Relaxed structures from a DFT study of the aqueous equilibrium [Mo(H2O)6]³⁺ + NH2OH ⇌ [Mo(NH2OH)(H2O)5]³⁺ + H2O; ligand, in any protonation state: hydroxylamine

They can include metastable forms and fragments. Learned potentials proposed many of the starting structures.

A dissolved species (13 H, 1 Mo, 1 N and 6 O atoms, charge +3, quartet), relaxed in B3LYP-D4 in a continuum of water:
21
pbc="F F F"
Mo -0.362 0.171 0.005
N 1.378 -2.264 0.316
O 0.07 -1.796 0.375
H 1.365 -3.293 0.253
H 1.911 -2.001 1.162
O -2.233 -0.106 1.023
O 1.522 0.379 -1
O -1.322 -0.414 -1.82
O -0.919 2.23 -0.428
O 0.525 0.775 1.858
H 1.884 -1.894 -0.508
H -3.05 -0.018 0.501
H -2.375 0.391 1.848
H 1.52 0.519 -1.964
H 2.186 0.985 -0.626
H -1.044 -1.252 -2.23
H -1.4 0.24 -2.536
H -0.21 2.863 -0.639
H -1.516 2.682 0.193
H 1.122 0.151 2.308
H 0.946 1.652 1.907

A dissolved species (13 H, 1 Mo, 1 N and 6 O atoms, charge +3, quartet), relaxed in B3LYP-D4 in a continuum of water:
21
pbc="F F F"
Mo 0.248 -0.284 0.006
N -2.498 0.882 -0.206
O -1.797 -0.299 0
H -2.294 1.581 0.53
H -2.273 1.305 -1.123
O 0.221 1.46 1.257
O 2.419 -0.43 0.041
O 0.238 1.034 -1.69
O 0.246 -1.957 -1.336
O 0.205 -1.576 1.718
H -3.509 0.68 -0.185
H 0.232 1.326 2.222
H 0.854 2.176 1.066
H 2.907 -0.21 -0.772
H 2.895 0 0.773
H 0.435 0.654 -2.565
H 0.739 1.867 -1.628
H -0.602 -2.403 -1.509
H 0.907 -2.659 -1.197
H 0.994 -1.627 2.286
H -0.566 -1.521 2.31

A dissolved species (13 H, 1 Mo, 1 N and 6 O atoms, charge +3, quartet), relaxed in B3LYP-D4 in a continuum of water:
21
pbc="F F F"
Mo 0.165 0.355 0.067
N -1.774 -1.376 -1.417
O -1.307 -0.074 -1.286
H -1 -2.047 -1.563
H -2.403 -1.427 -2.233
O 1.211 1.386 -1.497
O -0.865 2.171 0.555
O 1.735 0.968 1.442
O -0.895 -0.717 1.593
O 1.13 -1.489 -0.458
H -2.306 -1.675 -0.581
H 1.101 1.059 -2.407
H 2.158 1.581 -1.38
H -1.838 2.16 0.536
H -0.606 2.642 1.367
H 1.532 0.978 2.394
H 2.613 0.557 1.353
H -0.382 -1.273 2.207
H -1.534 -0.22 2.134
H 1.384 -2.106 0.252
H 1.88 -1.45 -1.078

A dissolved species (13 H, 1 Mo, 1 N and 6 O atoms, charge +3, quartet), relaxed in B3LYP-D4 in a continuum of water:
21
pbc="F F F"
Mo -0.242 -0.31 -0.04
N 0.262 2.643 -0.146
O -0.704 1.661 -0.331
H -0.169 3.569 -0.294
H 0.654 2.619 0.811
O -2.08 -0.518 1.05
O 1.597 -0.047 -1.11
O 0.083 -2.443 0.241
O -1.291 -0.777 -1.853
O 0.821 0.2 1.752
H 1.043 2.541 -0.817
H -2.389 0.247 1.567
H -2.192 -1.303 1.616
H 1.586 -0.207 -2.071
H 2.402 -0.47 -0.764
H 0.668 -2.905 -0.384
H 0.326 -2.756 1.13
H -1.358 -0.083 -2.532
H -1.071 -1.605 -2.316
H 1.709 -0.175 1.891
H 0.347 0.12 2.599

A dissolved species with 12 outer waters (37 H, 1 Mo, 1 N and 18 O atoms, charge +3, quartet), relaxed in B3LYP-D4 in a continuum of water:
57
pbc="F F F"
Mo 0.302 -0.003 -0.484
N -2.434 1.109 -1.181
O -1.7 -0.062 -0.988
H -2.706 1.503 -0.257
H -1.889 1.816 -1.699
O 0.119 1.599 0.955
O 2.41 0.019 -0.03
O 0.687 1.469 -2.001
O 0.569 -1.562 -1.939
O -0.156 -1.499 0.967
H -3.299 0.878 -1.739
H 0.506 1.402 1.857
H 0.51 2.448 0.619
H 3.035 -0.386 -0.689
H 2.704 -0.255 0.879
H 1.429 1.207 -2.631
H 0.918 2.351 -1.623
H -0.249 -1.994 -2.235
H 1.213 -2.291 -1.686
H 0.577 -2.112 1.243
H -0.652 -1.205 1.785
O 1.126 3.678 -0.429
H 2.037 3.97 -0.261
H 0.608 4.492 -0.531
O -1.455 -0.535 3.07
H -1.996 -1.092 3.682
H -2.044 0.16 2.702
O 2.386 -3.3 -1.152
H 2.305 -3.315 -0.165
H 2.374 -4.222 -1.449
O 0.89 0.768 3.356
H 0.939 1.384 4.102
H 0.044 0.261 3.464
O -4.624 0.352 -2.692
H -4.802 0.989 -3.426
H -5.456 0.294 -2.197
O 2.662 0.696 -3.562
H 2.352 0.286 -4.384
H 3.124 -0.022 -3.07
O 1.971 -3.032 1.532
H 1.915 -3.775 2.151
H 2.478 -2.318 1.991
O 2.991 -0.716 2.484
H 2.293 -0.188 2.947
H 3.835 -0.5 2.908
O 3.893 -1.162 -1.921
H 3.526 -2.06 -1.745
H 4.856 -1.234 -1.843
O -2.938 -2.072 4.781
H -2.503 -2.216 5.636
H -3.114 -2.965 4.444
O -5.051 2.101 -4.781
H -4.374 1.999 -5.469
H -4.998 3.035 -4.525
O -2.569 1.613 1.643
H -2.952 2.385 2.086
H -1.622 1.829 1.498

A dissolved species with 12 outer waters (37 H, 1 Mo, 1 N and 18 O atoms, charge +3, quartet), relaxed in B3LYP-D4 in a continuum of water:
57
pbc="F F F"
Mo -0.308 -1.335 -0.453
N -3.122 -0.568 -1.032
O -2.371 -1.665 -0.625
H -3.079 0.189 -0.33
H -2.769 -0.188 -1.928
O -0.77 0.419 0.661
O 1.804 -1.025 -0.23
O -0.466 -0.172 -2.256
O 0.162 -3.063 -1.668
O -0.296 -2.592 1.264
H -4.107 -0.846 -1.154
H -0.672 0.309 1.658
H -0.201 1.218 0.47
H 2.272 -0.555 -0.974
H 2.07 -0.624 0.638
H -0.032 -0.652 -3.003
H -0.028 0.737 -2.246
H 0.611 -2.783 -2.504
H -0.671 -3.548 -1.928
H 0.587 -2.786 1.702
H -0.937 -2.406 1.998
O 2.805 0.157 -2.404
H 2.242 0.972 -2.436
H 3.725 0.45 -2.486
O 0.886 2.073 -2.244
H 0.865 2.431 -1.327
H 0.665 2.812 -2.861
O 2.23 -0.243 2.307
H 2.896 0.349 2.688
H 1.365 -0.008 2.725
O -1.908 -2.064 3.38
H -1.886 -2.748 4.069
H -2.851 -1.913 3.2
O 0.802 2.568 0.432
H 0.377 3.251 1.007
H 1.636 2.337 0.87
O 2.005 -2.976 2.508
H 2.281 -2.03 2.508
H 2.666 -3.437 1.969
O 1.248 -1.68 -3.741
H 1.41 -1.86 -4.679
H 1.979 -1.096 -3.429
O -0.49 4.31 2.12
H -1.305 4.668 1.732
H 0.027 5.091 2.375
O -1.111 2.578 4.241
H -0.879 3.238 3.548
H -0.656 2.88 5.042
O -0.309 0.2 3.228
H -0.618 1.026 3.682
H -0.881 -0.543 3.517
O -2.304 -4.025 -2.023
H -2.575 -3.18 -1.594
H -2.667 -3.986 -2.921
O 0.28 4.12 -3.962
H 0.937 4.226 -4.669
H -0.561 3.991 -4.429
